Relaxed structures from a DFT study of F on S's site in free-standing monolayer GaS

They can include metastable forms and reference structures, such as a clean host or a free molecule. Learned potentials proposed many of the starting structures, and made any amorphous part.

A slab (FGa72S71, charge +2, net moment 1 μB), relaxed in r2SCAN+rVV10:
144
Lattice="21.4627 0 0 -10.7314 18.5873 0 0 0 21" pbc="T T F"
S 0.001 2.065 8.116
S 3.598 2.06 8.22
S 17.868 2.061 8.223
S -1.793 5.181 8.222
S 1.796 5.182 8.22
S -8.928 17.54 8.222
S 8.93 17.54 8.222
S 7.156 2.07 8.273
S 10.733 2.071 8.28
S 14.31 2.07 8.273
S 5.37 5.164 8.272
S 8.943 5.159 8.304
S 12.524 5.159 8.303
S 16.095 5.164 8.273
S -3.58 8.258 8.273
S 0.002 8.269 8.252
S 3.582 8.259 8.271
S 7.151 8.261 8.306
S 10.734 8.26 8.34
S 14.314 8.26 8.302
S -5.37 11.355 8.281
S -1.794 11.354 8.294
S 1.797 11.354 8.29
S 5.371 11.356 8.278
S 8.942 11.363 8.306
S 12.524 11.362 8.303
S -7.157 14.454 8.274
S -3.583 14.453 8.295
S 0.002 14.457 8.332
S 3.586 14.453 8.291
S 7.159 14.454 8.272
S 10.733 14.453 8.273
S 5.36 17.55 8.253
S -5.358 17.551 8.254
S -1.788 17.563 8.294
S 1.791 17.563 8.293
Ga 0.001 0.018 9.188
Ga -1.772 3.088 9.191
Ga 1.775 3.089 9.186
Ga 7.144 0.009 9.346
Ga 14.322 0.008 9.346
Ga 5.367 3.099 9.336
Ga 16.098 3.1 9.337
Ga -3.578 6.194 9.336
Ga 0.002 6.202 9.3
Ga 3.58 6.195 9.335
Ga -1.788 9.279 9.345
Ga 1.791 9.28 9.344
Ga -8.943 15.488 9.337
Ga -5.378 15.496 9.346
Ga 5.379 15.495 9.346
Ga 8.945 15.487 9.336
Ga -7.148 18.585 9.301
Ga 7.149 18.584 9.301
Ga 10.733 0.014 9.358
Ga 8.943 3.086 9.364
Ga 12.523 3.087 9.364
Ga 7.15 6.191 9.362
Ga 10.734 6.178 9.369
Ga 14.316 6.192 9.363
Ga -5.355 9.296 9.364
Ga 5.355 9.299 9.363
Ga 8.931 9.301 9.368
Ga 12.537 9.301 9.369
Ga -7.145 12.398 9.364
Ga -3.588 12.383 9.357
Ga 0.003 12.369 9.35
Ga 3.59 12.385 9.356
Ga 7.145 12.399 9.363
Ga 10.734 12.398 9.362
Ga -1.805 15.5 9.351
Ga 1.81 15.499 9.351
Ga 1.829 3.121 11.626
Ga 19.643 3.116 11.63
Ga 10.732 18.541 11.628
Ga 3.573 0.003 11.738
Ga 17.891 0.002 11.738
Ga 0.002 6.19 11.736
Ga 7.134 0.01 11.785
Ga 10.733 0.015 11.797
Ga 14.331 0.01 11.785
Ga 5.346 3.102 11.78
Ga 8.935 3.085 11.803
Ga 12.532 3.086 11.804
Ga 16.121 3.102 11.78
Ga 3.572 6.176 11.778
Ga 7.145 6.188 11.803
Ga 10.734 6.176 11.812
Ga 14.321 6.189 11.804
Ga 17.895 6.174 11.78
Ga -5.35 9.289 11.804
Ga -1.785 9.27 11.784
Ga 1.788 9.271 11.783
Ga 5.35 9.292 11.802
Ga 8.929 9.302 11.812
Ga 12.539 9.302 11.813
Ga -7.148 12.405 11.804
Ga -3.589 12.383 11.797
Ga 0.003 12.366 11.796
Ga 3.591 12.384 11.796
Ga 7.149 12.406 11.803
Ga 10.734 12.404 11.803
Ga -5.384 15.503 11.785
Ga -1.807 15.501 11.797
Ga 1.812 15.501 11.796
Ga 5.385 15.502 11.784
Ga 8.958 15.504 11.78
Ga 12.507 15.505 11.78
F -0.003 2.068 12.166
S 3.487 2.065 12.82
S 17.979 2.064 12.819
S -1.739 5.084 12.818
S 1.745 5.085 12.818
S 10.733 8.26 12.842
S -1.791 11.342 12.85
S 0.002 14.456 12.814
S -8.987 17.634 12.82
S 8.989 17.633 12.819
S 7.12 2.067 12.869
S 10.733 2.067 12.884
S 14.346 2.066 12.869
S 5.347 5.151 12.867
S 8.934 5.155 12.869
S 12.532 5.155 12.871
S 16.119 5.151 12.869
S -3.558 8.229 12.868
S 0.002 8.226 12.851
S 3.562 8.23 12.868
S 7.143 8.256 12.866
S 14.322 8.255 12.872
S 1.795 11.342 12.852
S -5.366 11.357 12.883
S 5.368 11.358 12.884
S 8.942 11.372 12.867
S 12.523 11.371 12.871
S -7.172 14.487 12.87
S -3.592 14.461 12.85
S 3.595 14.46 12.853
S 7.174 14.486 12.869
S 10.732 14.48 12.868
S -5.395 17.572 12.853
S -1.799 17.567 12.851
S 1.802 17.566 12.851
S 5.397 17.571 12.853

A slab (FGa72S71, net moment 1 μB), relaxed in r2SCAN+rVV10:
144
Lattice="21.4627 0 0 -10.7314 18.5873 0 0 0 21" pbc="T T F"
S -1.793 5.217 8.148
S 17.837 2.041 8.15
S -0.039 2.088 8.192
S 10.722 2.064 8.249
S 14.288 2.065 8.234
S 12.507 5.167 8.243
S 16.086 5.17 8.224
S -3.587 8.279 8.233
S 0.003 8.267 8.244
S 14.299 8.27 8.243
S -5.37 11.368 8.249
S -1.786 11.362 8.248
S 5.362 17.549 8.245
S 1.787 17.551 8.249
S 3.575 2.058 8.253
S 7.15 2.062 8.254
S 1.785 5.152 8.255
S 5.36 5.163 8.262
S 8.934 5.165 8.258
S 3.576 8.249 8.269
S 7.15 8.262 8.265
S 10.723 8.267 8.257
S 1.794 11.357 8.254
S 5.369 11.358 8.27
S 8.94 11.364 8.265
S 12.514 11.367 8.259
S -7.154 14.463 8.255
S -3.573 14.456 8.254
S 0.005 14.454 8.254
S 3.582 14.453 8.255
S 7.165 14.465 8.272
S 10.729 14.464 8.264
S -8.938 17.561 8.254
S -5.358 17.55 8.252
S -1.786 17.552 8.255
S 8.951 17.565 8.257
Ga 19.586 3.149 9.22
Ga 10.734 0 9.326
Ga 14.307 0.004 9.317
Ga 17.878 0.02 9.301
Ga 0.002 0.05 9.284
Ga 1.748 3.072 9.281
Ga 5.365 3.097 9.329
Ga 8.939 3.097 9.329
Ga 12.511 3.101 9.318
Ga 16.095 3.095 9.286
Ga -3.575 6.199 9.286
Ga -0.021 6.193 9.298
Ga 3.567 6.181 9.341
Ga 7.149 6.196 9.336
Ga 10.726 6.199 9.327
Ga 14.302 6.2 9.309
Ga -1.793 9.293 9.315
Ga 1.786 9.293 9.329
Ga 5.362 9.29 9.341
Ga 8.938 9.297 9.337
Ga 12.515 9.298 9.327
Ga 16.09 9.3 9.318
Ga -7.155 12.396 9.329
Ga -3.576 12.389 9.325
Ga 0.003 12.388 9.327
Ga 3.577 12.392 9.335
Ga 7.156 12.398 9.342
Ga 10.729 12.397 9.337
Ga -8.942 15.493 9.331
Ga -5.36 15.487 9.329
Ga -1.783 15.486 9.329
Ga 1.793 15.488 9.327
Ga 5.365 15.493 9.331
Ga 8.951 15.507 9.344
Ga -7.143 18.581 9.328
Ga -3.572 18.584 9.329
Ga 0.074 0.012 11.722
Ga 17.899 0.042 11.74
Ga 1.822 3.029 11.719
Ga 16.107 3.1 11.726
Ga 19.661 3.102 11.654
Ga -3.572 6.185 11.725
Ga -0.03 6.162 11.738
Ga 14.304 6.199 11.745
Ga 10.742 0 11.764
Ga 14.317 0.01 11.755
Ga 5.385 3.093 11.766
Ga 8.949 3.096 11.766
Ga 12.52 3.1 11.755
Ga 3.552 6.153 11.781
Ga 7.148 6.195 11.774
Ga 10.728 6.198 11.765
Ga -1.793 9.281 11.753
Ga 1.781 9.281 11.765
Ga 5.357 9.283 11.779
Ga 8.938 9.297 11.775
Ga 12.517 9.296 11.765
Ga 16.095 9.293 11.755
Ga -7.15 12.389 11.766
Ga -3.571 12.382 11.763
Ga 0.005 12.384 11.764
Ga 3.577 12.391 11.772
Ga 7.16 12.406 11.78
Ga 10.729 12.399 11.775
Ga -8.929 15.479 11.767
Ga -5.353 15.48 11.767
Ga -1.778 15.484 11.766
Ga 1.798 15.489 11.765
Ga 5.373 15.503 11.766
Ga 8.968 15.536 11.784
Ga -7.125 18.571 11.767
Ga -3.562 18.581 11.767
F 0.583 1.733 12.53
S 3.601 2.053 12.834
S 7.165 2.059 12.843
S 10.736 2.066 12.837
S 14.31 2.075 12.82
S 17.895 2.095 12.805
S -1.807 5.138 12.803
S 1.733 5.073 12.824
S 5.36 5.152 12.849
S 8.94 5.162 12.841
S 12.52 5.166 12.829
S 16.097 5.164 12.799
S -0.006 8.23 12.82
S 3.56 8.231 12.842
S -3.583 8.255 12.819
S 10.729 8.263 12.842
S 14.306 8.26 12.829
S -1.783 11.346 12.834
S 1.79 11.348 12.841
S -5.363 11.355 12.837
S 5.366 11.359 12.846
S 12.52 11.363 12.841
S -3.566 14.447 12.84
S -7.143 14.452 12.843
S 0.01 14.451 12.838
S 3.587 14.461 12.842
S 7.172 14.488 12.844
S -8.921 17.544 12.835
S -5.345 17.543 12.846
S -1.775 17.55 12.84
S 1.802 17.557 12.834
S 5.388 17.575 12.822
S 8.994 17.651 12.826
S 7.151 8.259 12.851
S 8.943 11.364 12.852
S 10.739 14.469 12.851

A slab (FGa72S71, net moment 1 μB), relaxed in r2SCAN+rVV10:
144
Lattice="21.4627 0 0 -10.7314 18.5873 0 0 0 21" pbc="T T F"
S 0.019 2.055 8.115
S 3.603 2.054 8.219
S 17.855 2.051 8.187
S -1.792 5.197 8.186
S 1.79 5.167 8.24
S -8.921 17.54 8.221
S -5.345 17.543 8.245
S 8.941 17.552 8.239
S 7.164 2.063 8.262
S 10.735 2.067 8.277
S 14.307 2.07 8.272
S 5.368 5.165 8.267
S 8.942 5.165 8.277
S 12.517 5.165 8.284
S 16.094 5.165 8.296
S -3.582 8.26 8.273
S -0.001 8.268 8.271
S 3.577 8.256 8.281
S 7.153 8.263 8.283
S 10.728 8.263 8.284
S 14.306 8.263 8.284
S -5.365 11.356 8.277
S -1.785 11.355 8.277
S 1.793 11.357 8.276
S 5.368 11.358 8.289
S 8.941 11.36 8.283
S 12.518 11.359 8.277
S -7.147 14.45 8.262
S -3.567 14.449 8.267
S 0.008 14.452 8.275
S 3.581 14.454 8.276
S 7.16 14.46 8.282
S 10.732 14.455 8.267
S -1.776 17.55 8.267
S 1.794 17.554 8.277
S 5.359 17.552 8.27
Ga 0.014 0.024 9.228
Ga -1.783 3.096 9.183
Ga 1.777 3.073 9.227
Ga 10.739 0 9.348
Ga 14.309 0.014 9.349
Ga 17.884 0.018 9.309
Ga 5.372 3.094 9.325
Ga 8.947 3.097 9.347
Ga -0.017 6.188 9.31
Ga 3.573 6.185 9.341
Ga -7.151 12.388 9.346
Ga -3.573 12.386 9.348
Ga -8.936 15.486 9.325
Ga -5.356 15.482 9.332
Ga -1.781 15.485 9.344
Ga 5.365 15.492 9.349
Ga 8.951 15.5 9.341
Ga -7.135 18.578 9.3
Ga -3.566 18.582 9.332
Ga 12.528 3.096 9.355
Ga 16.125 3.098 9.362
Ga -3.563 6.172 9.362
Ga 7.154 6.195 9.351
Ga 10.73 6.196 9.356
Ga 14.304 6.198 9.361
Ga -5.36 9.288 9.355
Ga -1.801 9.287 9.35
Ga 1.786 9.293 9.35
Ga 5.363 9.291 9.359
Ga 8.941 9.295 9.358
Ga 12.519 9.294 9.356
Ga 0.003 12.387 9.351
Ga 3.576 12.392 9.355
Ga 7.156 12.396 9.359
Ga 10.732 12.392 9.35
Ga 1.794 15.489 9.35
Ga 19.093 3.434 11.463
Ga 0.062 0.01 11.661
Ga 17.899 0.04 11.747
Ga 1.813 3.038 11.66
Ga -0.029 6.164 11.747
Ga -7.13 18.575 11.739
Ga 10.738 0 11.786
Ga 14.313 0.017 11.789
Ga 5.364 3.093 11.764
Ga 8.938 3.097 11.783
Ga 12.516 3.096 11.794
Ga 16.096 3.103 11.796
Ga 3.55 6.152 11.781
Ga 7.146 6.194 11.788
Ga 10.724 6.197 11.793
Ga 14.296 6.204 11.797
Ga 17.881 6.196 11.796
Ga -5.366 9.299 11.794
Ga -1.8 9.283 11.79
Ga 1.78 9.283 11.785
Ga 5.355 9.282 11.797
Ga 8.938 9.297 11.796
Ga 12.515 9.3 11.793
Ga -7.155 12.397 11.783
Ga -3.574 12.387 11.786
Ga 0.003 12.387 11.788
Ga 3.576 12.392 11.793
Ga 7.16 12.407 11.796
Ga 10.73 12.401 11.788
Ga -8.938 15.495 11.764
Ga -5.357 15.485 11.77
Ga -1.782 15.486 11.781
Ga 1.795 15.49 11.788
Ga 5.371 15.503 11.784
Ga 8.968 15.536 11.78
Ga -3.568 18.582 11.77
F 0.397 1.837 12.319
S 3.555 2.049 12.814
S 7.141 2.059 12.846
S 1.732 5.053 12.809
S -0.002 8.229 12.839
S -7.155 14.473 12.846
S -8.939 17.584 12.813
S -5.362 17.553 12.839
S 5.393 17.573 12.839
S 9.009 17.658 12.811
S 10.719 2.064 12.861
S 14.283 2.063 12.884
S 17.898 2.061 12.873
S 5.351 5.147 12.853
S -1.779 5.155 12.874
S 8.931 5.16 12.863
S 12.507 5.165 12.868
S 16.081 5.173 12.867
S 3.558 8.223 12.855
S -3.588 8.285 12.885
S 7.147 8.257 12.868
S 10.725 8.265 12.868
S 14.301 8.272 12.869
S 1.79 11.349 12.864
S -5.371 11.371 12.861
S -1.784 11.354 12.86
S 5.367 11.359 12.864
S 8.944 11.368 12.868
S 12.517 11.372 12.862
S -3.574 14.457 12.854
S 0.005 14.454 12.859
S 3.588 14.461 12.863
S 7.178 14.494 12.854
S 10.739 14.48 12.853
S -1.787 17.553 12.854
S 1.796 17.554 12.86

A slab (FGa72S71, net moment 1 μB), relaxed in r2SCAN+rVV10:
144
Lattice="21.4627 0 0 -10.7314 18.5873 0 0 0 21" pbc="T T F"
S 17.833 2.043 8.147
S -1.795 5.22 8.148
S -0.042 2.091 8.188
S 3.57 2.062 8.249
S 7.145 2.066 8.247
S 10.718 2.066 8.242
S 14.285 2.066 8.229
S 12.503 5.17 8.237
S 16.083 5.172 8.219
S -3.59 8.281 8.229
S 0.001 8.27 8.246
S 14.295 8.273 8.237
S -5.373 11.37 8.243
S -1.788 11.364 8.246
S -7.159 14.465 8.247
S -3.576 14.458 8.248
S 5.359 17.55 8.245
S -5.362 17.553 8.244
S -1.789 17.554 8.247
S 1.785 17.552 8.246
S 1.781 5.154 8.257
S 5.354 5.167 8.261
S 8.929 5.168 8.253
S 3.572 8.251 8.275
S 7.144 8.266 8.266
S 10.717 8.27 8.254
S 1.792 11.358 8.259
S 5.365 11.36 8.276
S 8.934 11.367 8.266
S 12.509 11.37 8.254
S 0.003 14.455 8.252
S 3.579 14.455 8.258
S 7.161 14.468 8.275
S 10.723 14.466 8.261
S -8.943 17.565 8.251
S 8.947 17.568 8.258
Ga 19.582 3.151 9.216
Ga 7.156 0 9.321
Ga 10.73 0.002 9.32
Ga 14.303 0.007 9.314
Ga 17.873 0.022 9.301
Ga -0.002 0.055 9.283
Ga 1.743 3.074 9.283
Ga 5.36 3.099 9.324
Ga 8.935 3.099 9.321
Ga 12.508 3.103 9.311
Ga 16.091 3.097 9.281
Ga -3.579 6.201 9.282
Ga -0.024 6.195 9.3
Ga 3.563 6.183 9.345
Ga 7.145 6.198 9.335
Ga 10.722 6.201 9.322
Ga 14.298 6.202 9.302
Ga -1.797 9.295 9.314
Ga 1.782 9.295 9.335
Ga 5.358 9.292 9.347
Ga 8.934 9.3 9.337
Ga 12.511 9.3 9.322
Ga 16.087 9.302 9.312
Ga -7.159 12.399 9.322
Ga -3.579 12.392 9.32
Ga -0.001 12.391 9.327
Ga 3.573 12.394 9.34
Ga 7.152 12.401 9.347
Ga 10.724 12.4 9.335
Ga -8.946 15.495 9.325
Ga -5.364 15.489 9.321
Ga -1.787 15.489 9.323
Ga 1.789 15.491 9.327
Ga 5.361 15.495 9.335
Ga 8.947 15.51 9.345
Ga -7.146 18.584 9.322
Ga 0.07 0.019 11.721
Ga 17.895 0.045 11.741
Ga 1.814 3.03 11.721
Ga 12.516 3.103 11.748
Ga 16.102 3.103 11.721
Ga 19.658 3.102 11.651
Ga -0.034 6.164 11.74
Ga 14.299 6.201 11.739
Ga 17.885 6.187 11.721
Ga 16.091 9.294 11.749
Ga 10.738 0.002 11.757
Ga 14.314 0.013 11.752
Ga 5.381 3.095 11.761
Ga 8.945 3.098 11.758
Ga 3.547 6.154 11.785
Ga 7.144 6.197 11.773
Ga 10.724 6.2 11.759
Ga -1.797 9.283 11.752
Ga 1.777 9.282 11.77
Ga 5.353 9.285 11.785
Ga 8.934 9.299 11.775
Ga 12.513 9.299 11.759
Ga -7.153 12.391 11.759
Ga -3.575 12.384 11.758
Ga 0.001 12.386 11.765
Ga 3.573 12.394 11.777
Ga 7.156 12.409 11.785
Ga 10.725 12.401 11.773
Ga -8.932 15.48 11.761
Ga -5.356 15.482 11.759
Ga -1.782 15.486 11.76
Ga 1.794 15.492 11.765
Ga 5.369 15.505 11.77
Ga 8.965 15.538 11.785
Ga -7.128 18.573 11.76
Ga -3.566 18.583 11.758
F 0.58 1.734 12.539
S 3.598 2.054 12.829
S 7.162 2.06 12.836
S 10.732 2.068 12.83
S 14.306 2.078 12.815
S 17.89 2.098 12.803
S -1.813 5.138 12.8
S 1.729 5.074 12.825
S 5.357 5.152 12.848
S 8.938 5.163 12.836
S 12.516 5.168 12.823
S 16.092 5.166 12.794
S -0.012 8.232 12.822
S 3.555 8.232 12.847
S -3.589 8.256 12.816
S 10.726 8.264 12.838
S 14.302 8.262 12.823
S -1.789 11.348 12.832
S -5.367 11.357 12.83
S 1.785 11.35 12.845
S 12.518 11.365 12.836
S -3.57 14.45 12.833
S -7.146 14.454 12.836
S 0.005 14.454 12.836
S 3.582 14.464 12.845
S 7.169 14.492 12.847
S 10.737 14.472 12.848
S -8.924 17.546 12.828
S -5.348 17.545 12.838
S -1.779 17.552 12.833
S 1.797 17.56 12.831
S 5.384 17.579 12.823
S 8.991 17.654 12.825
S 7.148 8.26 12.853
S 5.363 11.361 12.851
S 8.941 11.366 12.853

A slab (FGa72S71, charge +1), relaxed in HSE06:
144
Lattice="21.5908 0 0 -10.7954 18.6982 0 0 0 21" pbc="T T F"
S 0.002 2.078 8.119
S 3.621 2.072 8.213
S 17.971 2.072 8.214
S -1.805 5.217 8.214
S 1.806 5.215 8.216
S 0.001 8.324 8.248
S -8.979 17.643 8.214
S 8.982 17.643 8.214
S -5.385 17.652 8.247
S 5.387 17.653 8.247
S 7.201 2.08 8.271
S 10.796 2.08 8.28
S 14.39 2.08 8.27
S 5.405 5.198 8.265
S 8.998 5.196 8.281
S 12.592 5.196 8.281
S 16.185 5.199 8.263
S -3.602 8.313 8.271
S 3.603 8.313 8.272
S 7.199 8.312 8.282
S 10.795 8.311 8.286
S 14.391 8.312 8.281
S -5.4 11.425 8.28
S -1.8 11.429 8.271
S 1.801 11.429 8.271
S 5.4 11.425 8.281
S 8.996 11.424 8.282
S 12.594 11.424 8.281
S -7.196 14.538 8.27
S -3.596 14.54 8.27
S 0.001 14.543 8.273
S 3.598 14.54 8.27
S 7.197 14.538 8.271
S 10.796 14.534 8.263
S -1.795 17.659 8.27
S 1.797 17.659 8.27
Ga 0.001 0.01 9.169
Ga -1.789 3.111 9.165
Ga 1.793 3.112 9.174
Ga 10.796 0 9.341
Ga 5.405 3.122 9.318
Ga 8.999 3.12 9.345
Ga 12.591 3.12 9.345
Ga 16.185 3.123 9.317
Ga 0.001 6.248 9.285
Ga 3.607 6.236 9.319
Ga 7.204 6.237 9.344
Ga 14.386 6.238 9.343
Ga 17.983 6.237 9.317
Ga -1.799 9.355 9.33
Ga 1.8 9.355 9.33
Ga 5.402 9.35 9.346
Ga 16.189 9.351 9.345
Ga -3.598 12.466 9.341
Ga 0.001 12.467 9.338
Ga 3.599 12.466 9.342
Ga 7.199 12.461 9.346
Ga 10.796 12.457 9.344
Ga 14.393 12.461 9.345
Ga -5.392 15.578 9.329
Ga -1.797 15.581 9.338
Ga 1.799 15.581 9.338
Ga 5.393 15.579 9.329
Ga 8.998 15.573 9.318
Ga 12.594 15.572 9.317
Ga -7.183 18.691 9.283
Ga -3.592 18.696 9.329
Ga 3.594 18.696 9.328
Ga 7.185 18.69 9.283
Ga 10.795 6.235 9.351
Ga 8.998 9.348 9.352
Ga 12.593 9.348 9.351
Ga 1.843 3.137 11.634
Ga 19.729 3.154 11.626
Ga 10.8 18.641 11.63
Ga 3.602 -0.001 11.744
Ga 17.992 -0.001 11.743
Ga 0.001 6.235 11.745
Ga 7.194 -0.001 11.791
Ga 10.796 0.001 11.803
Ga 14.399 -0.001 11.791
Ga 5.385 3.123 11.784
Ga 8.992 3.119 11.808
Ga 12.598 3.119 11.808
Ga 16.202 3.126 11.783
Ga 3.598 6.217 11.786
Ga 7.199 6.234 11.808
Ga 10.795 6.233 11.814
Ga 14.39 6.235 11.807
Ga 17.989 6.222 11.784
Ga -1.796 9.346 11.792
Ga 1.797 9.346 11.792
Ga 5.397 9.344 11.81
Ga 8.996 9.349 11.815
Ga 12.594 9.349 11.814
Ga 16.193 9.345 11.808
Ga -3.598 12.465 11.803
Ga 0.001 12.464 11.801
Ga 3.6 12.465 11.804
Ga 7.202 12.468 11.809
Ga 10.795 12.463 11.807
Ga 14.39 12.468 11.808
Ga -5.398 15.585 11.791
Ga -1.8 15.583 11.801
Ga 1.801 15.583 11.801
Ga 5.4 15.586 11.791
Ga 9.01 15.589 11.784
Ga 12.584 15.587 11.783
F 0.023 2.074 12.147
S 3.515 2.076 12.815
S 18.076 2.079 12.814
S -1.76 5.123 12.815
S 1.756 5.117 12.813
S 0 8.281 12.849
S -9.036 17.731 12.813
S -5.421 17.673 12.847
S 5.424 17.675 12.847
S 9.041 17.735 12.813
S 7.167 2.077 12.858
S 10.795 2.078 12.871
S 14.423 2.078 12.858
S 5.383 5.184 12.864
S 8.991 5.192 12.878
S 12.599 5.192 12.877
S 16.207 5.186 12.863
S -3.584 8.286 12.859
S 3.583 8.284 12.86
S 7.193 8.306 12.879
S 10.795 8.31 12.881
S 14.398 8.307 12.878
S -5.398 11.427 12.871
S -1.798 11.417 12.865
S 1.799 11.417 12.866
S 5.398 11.427 12.872
S 8.998 11.432 12.878
S 12.594 11.432 12.878
S -3.605 14.548 12.865
S 0.001 14.543 12.866
S 3.607 14.549 12.865
S -7.211 14.568 12.858
S 7.213 14.57 12.859
S 10.796 14.56 12.863
S -1.806 17.664 12.865
S 1.809 17.664 12.864

A slab (FGa72S71, net moment 1 μB), relaxed in HSE06:
144
Lattice="21.5908 0 0 -10.7954 18.6982 0 0 0 21" pbc="T T F"
S 0.017 2.068 8.116
S 3.625 2.065 8.209
S 17.959 2.062 8.175
S -1.803 5.231 8.173
S 1.801 5.197 8.231
S -7.189 14.536 8.25
S -8.972 17.643 8.21
S -5.376 17.647 8.235
S 8.994 17.657 8.231
S 7.208 2.075 8.25
S 10.799 2.079 8.266
S 14.392 2.083 8.262
S 5.399 5.196 8.258
S 8.995 5.197 8.266
S 12.591 5.196 8.273
S 16.188 5.197 8.285
S -3.604 8.31 8.261
S -0.001 8.317 8.262
S 3.598 8.304 8.273
S 7.194 8.313 8.273
S 10.791 8.313 8.273
S 14.39 8.313 8.273
S -5.396 11.423 8.266
S -1.795 11.422 8.266
S 1.805 11.425 8.266
S 5.4 11.426 8.28
S 8.993 11.428 8.273
S 12.592 11.427 8.266
S -3.587 14.535 8.255
S 0.009 14.538 8.264
S 3.603 14.54 8.267
S 7.202 14.547 8.273
S 10.795 14.542 8.258
S -1.786 17.654 8.256
S 1.806 17.659 8.267
S 5.392 17.658 8.263
Ga 0.016 0.02 9.21
Ga -1.803 3.119 9.163
Ga 1.791 3.093 9.21
Ga 10.803 0 9.329
Ga 14.394 0.016 9.332
Ga 17.991 0.02 9.292
Ga 5.407 3.112 9.306
Ga 9.002 3.116 9.326
Ga 12.603 3.115 9.336
Ga 16.221 3.119 9.345
Ga -0.018 6.224 9.292
Ga 3.594 6.222 9.324
Ga 7.197 6.233 9.332
Ga 10.794 6.234 9.337
Ga 14.388 6.236 9.343
Ga 18.004 6.207 9.344
Ga -5.392 9.343 9.336
Ga -1.813 9.341 9.331
Ga 1.796 9.349 9.332
Ga 5.395 9.346 9.342
Ga 8.994 9.351 9.34
Ga 12.593 9.35 9.337
Ga -7.194 12.461 9.326
Ga -3.594 12.459 9.328
Ga 0.003 12.461 9.331
Ga 3.597 12.467 9.338
Ga 7.198 12.47 9.342
Ga 10.796 12.466 9.332
Ga -8.988 15.577 9.305
Ga -5.386 15.573 9.312
Ga -1.791 15.577 9.324
Ga 1.805 15.582 9.332
Ga 5.397 15.586 9.333
Ga 9.004 15.592 9.324
Ga -7.177 18.687 9.282
Ga -3.585 18.693 9.312
Ga 19.187 3.465 11.46
Ga 1.84 3.055 11.666
Ga -10.723 18.692 11.666
Ga -7.169 18.682 11.746
Ga 10.803 0 11.791
Ga 14.397 0.019 11.796
Ga 18.007 0.044 11.755
Ga 5.402 3.11 11.769
Ga 8.993 3.115 11.787
Ga 12.589 3.115 11.799
Ga 16.183 3.124 11.801
Ga -0.031 6.198 11.754
Ga 3.571 6.189 11.788
Ga 7.188 6.231 11.793
Ga 10.787 6.235 11.798
Ga 14.377 6.243 11.803
Ga 17.98 6.237 11.8
Ga -1.813 9.337 11.795
Ga 1.789 9.337 11.791
Ga 5.387 9.337 11.804
Ga -5.399 9.355 11.799
Ga 8.99 9.353 11.802
Ga 12.589 9.356 11.798
Ga -7.197 12.469 11.787
Ga -3.594 12.459 11.79
Ga 0.003 12.459 11.793
Ga 3.597 12.466 11.799
Ga 7.202 12.481 11.804
Ga 10.793 12.474 11.794
Ga -8.988 15.581 11.768
Ga -5.386 15.574 11.773
Ga -1.791 15.577 11.786
Ga 1.806 15.583 11.793
Ga 5.403 15.597 11.791
Ga 9.02 15.628 11.788
Ga -3.586 18.692 11.773
F 0.428 1.829 12.306
S 3.587 2.059 12.815
S 7.187 2.07 12.843
S 1.743 5.082 12.808
S 5.383 5.176 12.849
S -0.003 8.276 12.836
S -3.594 14.542 12.85
S -7.195 14.555 12.843
S 10.804 14.565 12.849
S -8.985 17.679 12.814
S -5.389 17.654 12.835
S -1.796 17.656 12.85
S 5.425 17.679 12.837
S 9.065 17.763 12.809
S 10.782 2.076 12.858
S 14.364 2.076 12.884
S 17.993 2.078 12.869
S -1.8 5.193 12.869
S 8.983 5.191 12.859
S 12.579 5.196 12.866
S 16.173 5.206 12.864
S -3.612 8.337 12.884
S 3.578 8.272 12.854
S 7.189 8.305 12.866
S 10.788 8.315 12.864
S 14.384 8.323 12.866
S -5.403 11.439 12.857
S -1.794 11.421 12.856
S 1.8 11.416 12.861
S 5.399 11.426 12.862
S 8.997 11.436 12.866
S 12.591 11.439 12.859
S 0.006 14.54 12.855
S 3.609 14.548 12.861
S 7.22 14.58 12.854
S 1.806 17.658 12.857
